Relaxed crystal structures

Al3O4 (P-3m1), relaxed in r2SCAN:
{"group": "P-3m1", "cell": {"a": 3.053, "c": 10.125}, "sites": [["Al", "1a", 0, 0, 0], ["Al", "2d", "1/3", "2/3", 0.2792], ["O", "2d", "1/3", "2/3", 0.0929], ["O", "2d", "1/3", "2/3", 0.693]]}

Al3O4 (P-3), relaxed in r2SCAN:
{"group": "P-3", "cell": {"a": 4.762, "c": 28.758}, "sites": [["Al", "2d", "1/3", "2/3", 0.0084], ["Al", "2c", 0, 0, 0.0669], ["Al", "2d", "2/3", "1/3", 0.0837], ["Al", "2d", "1/3", "2/3", 0.1422], ["Al", "2c", 0, 0, 0.159], ["Al", "2d", "2/3", "1/3", 0.2175], ["Al", "2d", "1/3", "2/3", 0.2343], ["Al", "2c", 0, 0, 0.2926], ["Al", "2d", "2/3", "1/3", 0.3096], ["Al", "2d", "1/3", "2/3", 0.3694], ["Al", "2c", 0, 0, 0.384], ["Al", "2d", "2/3", "1/3", 0.4413], ["Al", "2d", "1/3", "2/3", 0.4682], ["Al", "1b", 0, 0, 0.5], ["O", "6g", 0.3603, 0.3333, 0.0376], ["O", "6g", 0.3063, 0, 0.1129], ["O", "6g", 0.027, 0.6667, 0.1882], ["O", "6g", 0.9729, 0.3332, 0.2635], ["O", "6g", 0.693, -0.0004, 0.3389], ["O", "6g", 0.6408, 0.6679, 0.4141]]}

Al3O4 (P21/c), relaxed in r2SCAN:
{"group": "P2_1/c", "cell": {"a": 11.43, "b": 4.815, "c": 5.185, "beta": 97.62}, "sites": [["Al", "4e", 0.091, 0.0075, 0.3416], ["Al", "4e", 0.2122, -0.0132, 0.8183], ["Al", "4e", 0.3926, 0.0604, 0.5269], ["O", "4e", 0.0604, 0.8426, 0.683], ["O", "4e", 0.1496, 0.3082, 0.5742], ["O", "4e", 0.2498, 0.8543, 0.4739], ["O", "4e", 0.358, 0.3678, 0.3475]]}

Al3O4 (C2/c), relaxed in r2SCAN:
{"group": "C2/c", "cell": {"a": 53.622, "b": 4.756, "c": 5.149, "beta": 89.71}, "sites": [["Al", "8f", 0.2308, 0.2501, 0.3178], ["Al", "8f", 0.2044, 0.25, 0.7551], ["Al", "8f", 0.1659, 0.7497, 0.8909], ["Al", "8f", 0.1395, 0.7506, 0.328], ["Al", "8f", 0.1011, 0.2526, 0.4632], ["Al", "8f", 0.0748, 0.2467, 0.9023], ["Al", "8f", 0.0368, 0.2855, 0.5558], ["Al", "4e", 0, 0.0547, 0.25], ["O", "8f", 0.2374, 0.0967, 0.6673], ["O", "8f", 0.2176, 0.5565, 0.5365], ["O", "8f", 0.1977, 0.0968, 0.4056], ["O", "8f", 0.1726, 0.597, 0.2404], ["O", "8f", 0.1527, 0.0566, 0.1096], ["O", "8f", 0.133, 0.5966, 0.9788], ["O", "8f", 0.1076, 0.0949, 0.812], ["O", "8f", 0.0883, 0.557, 0.6799], ["O", "8f", 0.0674, 0.0961, 0.5529], ["O", "8f", 0.0439, 0.5961, 0.3799]]}

Al3O4 (P63/mmc), relaxed in r2SCAN:
{"group": "P6_3/mmc", "cell": {"a": 5.59, "c": 21.775}, "sites": [["Al", "12k", 0.833, 0.666, 0.1104], ["Al", "4f", "1/3", "2/3", 0.0262], ["Al", "4f", "1/3", "2/3", 0.1881], ["Al", "2a", 0, 0, 0], ["Al", "2d", "2/3", "1/3", 0.25], ["O", "12k", 0.1568, 0.3136, 0.0515], ["O", "12k", 0.5012, 0.0024, 0.1508], ["O", "4f", "2/3", "1/3", 0.0574], ["O", "4e", 0, 0, 0.1466]]}

Al3O4 (C2/c), relaxed in r2SCAN:
{"group": "C2/c", "cell": {"a": 8.158, "b": 4.776, "c": 12.948, "beta": 90.59}, "sites": [["Al", "8f", 0.0028, 0.0027, 0.147], ["Al", "8f", 0.1554, 0.4921, 0.8103], ["Al", "8f", 0.168, 0.4978, 0.5175], ["O", "8f", 0.0109, 0.3476, 0.4166], ["O", "8f", 0.1531, 0.1459, 0.2504], ["O", "8f", 0.1646, 0.194, 0.9164], ["O", "8f", 0.1814, 0.154, 0.5837]]}

Al3O4 (P1), relaxed in r2SCAN:
{"group": "P1", "cell": {"a": 30.315, "b": 4.767, "c": 5.124, "alpha": 89.93, "beta": 99.4, "gamma": 94.05}, "sites": [["Al", "1a", 0, 0, 0.25], ["Al", "1a", -0.0342, 0.203, 0.6718], ["Al", "1a", 0.9976, 0.7171, 0.779], ["Al", "1a", 0.0788, 0.2215, 0.4443], ["Al", "1a", 0.0795, 0.6305, -0.0521], ["Al", "1a", 0.1474, 0.2004, 0.8589], ["Al", "1a", 0.1477, 0.7143, 0.3607], ["Al", "1a", 0.1947, 0.232, 0.4665], ["Al", "1a", 0.1947, 0.724, -0.0331], ["Al", "1a", 0.2638, 0.7597, 0.4007], ["Al", "1a", 0.2637, 0.2583, 0.9006], ["Al", "1a", 0.3114, 0.7796, 0.0104], ["Al", "1a", 0.3114, 0.2807, 0.5104], ["Al", "1a", 0.3805, 0.3111, 0.9438], ["Al", "1a", 0.3805, 0.8114, 0.4438], ["Al", "1a", 0.428, 0.3323, 0.5533], ["Al", "1a", 0.428, 0.8323, 1.0532], ["Al", "1a", 0.4971, 0.8634, 0.4866], ["Al", "1a", 0.4971, 0.3635, 0.9866], ["Al", "1a", 0.5447, 0.8844, 1.0962], ["Al", "1a", 0.5447, 0.3846, 0.5961], ["Al", "1a", 0.6138, 0.4155, 1.0295], ["Al", "1a", 0.6138, 0.9159, 0.5295], ["Al", "1a", 0.6614, 0.4368, 0.6393], ["Al", "1a", 0.6613, 0.9368, 1.139], ["Al", "1a", 0.7304, 0.9689, 0.5725], ["Al", "1a", 0.7305, 0.4673, 1.0727], ["Al", "1a", 0.7778, 0.4899, 0.6816], ["Al", "1a", 0.7778, -0.0117, 0.1814], ["Al", "1a", 0.847, 0.0233, 0.6122], ["Al", "1a", 0.8482, 0.5198, 0.1192], ["Al", "1a", 0.8944, 0.0568, 0.2196], ["Al", "1a", 0.8938, 0.539, 0.7383], ["O", "1a", 0.0922, 0.5408, 0.2897], ["O", "1a", 0.0915, 0.3221, 0.788], ["O", "1a", 0.134, 0.0509, 0.4948], ["O", "1a", 0.1339, 0.8516, -0.0055], ["O", "1a", 0.1718, 0.5251, 0.661], ["O", "1a", 0.1718, 0.4106, 0.1602], ["O", "1a", 0.2064, 0.0775, 0.8274], ["O", "1a", 0.2064, 0.8889, 0.3274], ["O", "1a", 0.2521, 0.6003, 0.0397], ["O", "1a", 0.252, 0.4071, 0.5396], ["O", "1a", 0.2875, 0.0758, 0.2057], ["O", "1a", 0.2876, 0.9633, 0.7056], ["O", "1a", 0.3234, 0.6328, 0.3722], ["O", "1a", 0.3234, 0.4384, 0.8722], ["O", "1a", 0.3685, 0.1528, 0.582], ["O", "1a", 0.3685, 0.9588, 0.082], ["O", "1a", 0.4043, 0.6281, 0.7485], ["O", "1a", 0.4043, 0.5156, 0.2484], ["O", "1a", 0.44, 0.1846, 0.9149], ["O", "1a", 0.44, 0.991, 0.4149], ["O", "1a", 0.4852, 0.7049, 0.125], ["O", "1a", 0.4852, 0.5111, 0.625], ["O", "1a", 0.5209, 0.1803, 0.2914], ["O", "1a", 0.521, 1.0678, 0.7913], ["O", "1a", 0.5567, 0.7369, 0.4578], ["O", "1a", 0.5567, 0.5431, 0.9579], ["O", "1a", 0.6018, 0.2573, 0.6678], ["O", "1a", 0.6019, 1.0632, 1.1678], ["O", "1a", 0.6376, 0.7325, 0.8343], ["O", "1a", 0.6377, 0.62, 0.3343], ["O", "1a", 0.6733, 0.289, 1.0004], ["O", "1a", 0.6733, 1.0953, 0.5006], ["O", "1a", 0.7187, 0.6165, 0.7118], ["O", "1a", 0.7538, 0.2844, 0.3769], ["O", "1a", 0.7186, -0.1913, 0.211], ["O", "1a", 0.7902, 0.8414, 0.5438], ["O", "1a", 0.7908, 0.6483, 0.0453], ["O", "1a", 0.754, 0.1725, 0.8773], ["O", "1a", 0.8344, 0.1661, 0.2526], ["O", "1a", 0.8729, 0.8418, 0.9168], ["O", "1a", 0.8339, 0.3647, 0.7437], ["O", "1a", 0.9034, 0.3889, 0.0713], ["O", "1a", 0.9056, 0.2113, 0.5768], ["O", "1a", 0.8742, 0.7333, 0.4221]]}

Al3O4 (C2/c), relaxed in r2SCAN:
{"group": "C2/c", "cell": {"a": 54.641, "b": 4.761, "c": 5.156, "beta": 99.37}, "sites": [["Al", "8f", 0.2309, 0.2501, 0.2837], ["Al", "8f", 0.2047, 0.2499, 0.6746], ["Al", "8f", 0.1665, 0.7496, 0.7422], ["Al", "8f", 0.1402, 0.7506, 0.1328], ["Al", "8f", 0.102, 0.2532, 0.1998], ["Al", "8f", 0.0759, 0.2447, 0.5927], ["Al", "8f", 0.0382, 0.2909, 0.179], ["Al", "4a", 0, 0, 0], ["O", "8f", 0.2375, 0.0967, 0.6452], ["O", "8f", 0.2178, 0.5565, 0.4792], ["O", "8f", 0.198, 0.0968, 0.3131], ["O", "8f", 0.1731, 0.597, 0.1036], ["O", "8f", 0.1533, 0.0565, -0.0624], ["O", "8f", 0.1337, 0.5965, 0.7719], ["O", "8f", 0.1085, 0.0948, 0.5606], ["O", "8f", 0.0893, 0.5574, 0.3939], ["O", "8f", 0.0686, 0.0981, 0.2296], ["O", "8f", 0.045, 0.6026, 0.0176]]}

Al3O4 (C2/m), relaxed in r2SCAN:
{"group": "C2/m", "cell": {"a": 11.824, "b": 2.922, "c": 11.092, "beta": 121.27}, "sites": [["Al", "4i", 0.1375, 0, 0.1689], ["Al", "4i", 0.3728, 0, 0.1078], ["Al", "4i", 0.8923, 0, 0.3784], ["O", "4i", 0.9013, 0, 0.2232], ["O", "4i", 0.1799, 0, 0.0349], ["O", "4i", 0.5487, 0, 0.1484], ["O", "4i", 0.2858, 0, 0.3365]]}

Al3O4 (C2/m), relaxed in r2SCAN:
{"group": "C2/m", "cell": {"a": 11.819, "b": 2.909, "c": 46.968, "beta": 97.95}, "sites": [["Al", "4i", 0.0753, 0, 0.0346], ["Al", "4i", 0.3327, 0, 0.0214], ["Al", "4i", 0.8737, 0, 0.0825], ["Al", "4i", 0.6163, 0, 0.0958], ["Al", "4i", 0.0242, 0, 0.1518], ["Al", "4i", 0.2817, 0, 0.1386], ["Al", "4i", 0.8227, 0, 0.1997], ["Al", "4i", 0.5653, 0, 0.2129], ["Al", "4i", 0.9732, 0, 0.269], ["Al", "4i", 0.2306, 0, 0.2558], ["Al", "4i", 0.771, 0, 0.317], ["Al", "4i", 0.5143, 0, 0.3301], ["Al", "4i", 0.9201, 0, 0.3857], ["Al", "4i", 0.1791, 0, 0.3736], ["Al", "4i", 0.5963, 0, 0.4286], ["Al", "4i", 0.6749, 0, 0.4821], ["Al", "2c", 0, 0, 0.5], ["O", "4i", 0.8195, 0, 0.0458], ["O", "4i", 0.1701, 0, 0.0079], ["O", "4i", 0.4924, 0, 0.0284], ["O", "4i", 0.1295, 0, 0.0713], ["O", "4i", 0.7789, 0, 0.1093], ["O", "4i", 0.4566, 0, 0.0887], ["O", "4i", 0.7685, 0, 0.163], ["O", "4i", 0.1191, 0, 0.125], ["O", "4i", 0.4414, 0, 0.1456], ["O", "4i", 0.0785, 0, 0.1885], ["O", "4i", 0.7279, 0, 0.2265], ["O", "4i", 0.4056, 0, 0.2059], ["O", "4i", 0.7175, 0, 0.2802], ["O", "4i", 0.0681, 0, 0.2422], ["O", "4i", 0.3903, 0, 0.2628], ["O", "4i", 0.0277, 0, 0.3056], ["O", "4i", 0.6774, 0, 0.344], ["O", "4i", 0.3539, 0, 0.3234], ["O", "4i", 0.6653, 0, 0.3973], ["O", "4i", 0.0147, 0, 0.3588], ["O", "4i", 0.3389, 0, 0.3818], ["O", "4i", 0.0063, 0, 0.4196]]}

Al3O4 (C2/c), relaxed in r2SCAN+rVV10:
{"group": "C2/c", "cell": {"a": 53.527, "b": 4.75, "c": 5.14, "beta": 89.6}, "sites": [["Al", "8f", 0.2308, 0.2501, 0.3181], ["Al", "8f", 0.2044, 0.25, 0.7559], ["Al", "8f", 0.1659, 0.7497, 0.8921], ["Al", "8f", 0.1395, 0.7505, 0.3298], ["Al", "8f", 0.1011, 0.2526, 0.4655], ["Al", "8f", 0.0747, 0.2467, 0.9052], ["Al", "8f", 0.0367, 0.2853, 0.5591], ["Al", "4e", 0, 0.0586, 0.25], ["O", "8f", 0.2374, 0.0967, 0.6675], ["O", "8f", 0.2176, 0.5565, 0.537], ["O", "8f", 0.1977, 0.0967, 0.4065], ["O", "8f", 0.1726, 0.597, 0.2416], ["O", "8f", 0.1527, 0.0566, 0.1111], ["O", "8f", 0.1329, 0.5966, 0.9807], ["O", "8f", 0.1076, 0.0949, 0.8144], ["O", "8f", 0.0883, 0.557, 0.6826], ["O", "8f", 0.0673, 0.0964, 0.5556], ["O", "8f", 0.0437, 0.597, 0.3838]]}

Al3O4 (C2/m), relaxed in r2SCAN:
{"group": "C2/m", "cell": {"a": 11.823, "b": 2.904, "c": 46.225, "beta": 96.98}, "sites": [["Al", "4i", 0.073, 0, 0.0351], ["Al", "4i", 0.3312, 0, 0.0217], ["Al", "4i", 0.8681, 0, 0.0837], ["Al", "4i", 0.6098, 0, 0.0971], ["Al", "4i", 1.014, 0, 0.1539], ["Al", "4i", 0.2723, 0, 0.1405], ["Al", "4i", 0.8091, 0, 0.2025], ["Al", "4i", 0.5509, 0, 0.2159], ["Al", "4i", 0.9551, 0, 0.2727], ["Al", "4i", 0.2133, 0, 0.2594], ["Al", "4i", 0.7497, 0, 0.3214], ["Al", "4i", 0.4919, 0, 0.3347], ["Al", "4i", 0.8946, 0, 0.3912], ["Al", "4i", 0.1541, 0, 0.3788], ["Al", "4i", 0.5704, 0, 0.4348], ["Al", "4i", 0.1745, 0, 0.4822], ["Al", "2d", 0.5, 0, 0.5], ["O", "4i", 0.8163, 0, 0.0465], ["O", "4i", 0.1695, 0, 0.008], ["O", "4i", 0.4904, 0, 0.0288], ["O", "4i", 0.1247, 0, 0.0723], ["O", "4i", 0.7715, 0, 0.1109], ["O", "4i", 0.4506, 0, 0.09], ["O", "4i", 0.7574, 0, 0.1653], ["O", "4i", 0.1106, 0, 0.1268], ["O", "4i", 0.4315, 0, 0.1476], ["O", "4i", 0.0658, 0, 0.1911], ["O", "4i", 0.7126, 0, 0.2297], ["O", "4i", 0.3917, 0, 0.2088], ["O", "4i", 0.6986, 0, 0.2841], ["O", "4i", 1.0517, 0, 0.2456], ["O", "4i", 0.3725, 0, 0.2665], ["O", "4i", 1.0071, 0, 0.3099], ["O", "4i", 0.6543, 0, 0.3488], ["O", "4i", 0.3321, 0, 0.3279], ["O", "4i", 0.6385, 0, 0.4027], ["O", "4i", 0.9906, 0, 0.3639], ["O", "4i", 0.3133, 0, 0.3872], ["O", "4i", 0.9781, 0, 0.4257]]}

Al3O4 (C2/m), relaxed in r2SCAN:
{"group": "C2/m", "cell": {"a": 14.164, "b": 2.903, "c": 20.434, "beta": 97.88}, "sites": [["Al", "4i", 0.0193, 0, 0.3881], ["Al", "4i", 0.0641, 0, 0.0729], ["Al", "4i", 0.0996, 0, 0.25], ["Al", "4i", 0.171, 0, 0.9757], ["Al", "4i", 0.2598, 0, 0.8361], ["Al", "4i", 0.2974, 0, 0.6125], ["Al", "4i", 0.3443, 0, 0.3012], ["Al", "4i", 0.3776, 0, 0.4743], ["Al", "4i", 0.4244, 0, 0.1628], ["O", "4i", 0.0181, 0, 0.7899], ["O", "4i", 0.0696, 0, 0.5524], ["O", "4i", 0.1264, 0, 0.3386], ["O", "4i", 0.1516, 0, 0.8862], ["O", "4i", 0.1813, 0, 0.1182], ["O", "4i", 0.2082, 0, 0.672], ["O", "4i", 0.2593, 0, 0.4356], ["O", "4i", 0.3179, 0, 0.2127], ["O", "4i", 0.3475, 0, 0.7758], ["O", "4i", 0.4046, 0, 0.5628], ["O", "4i", 0.4628, 0, 0.3398], ["O", "4i", 0.4918, 0, 0.9005]]}
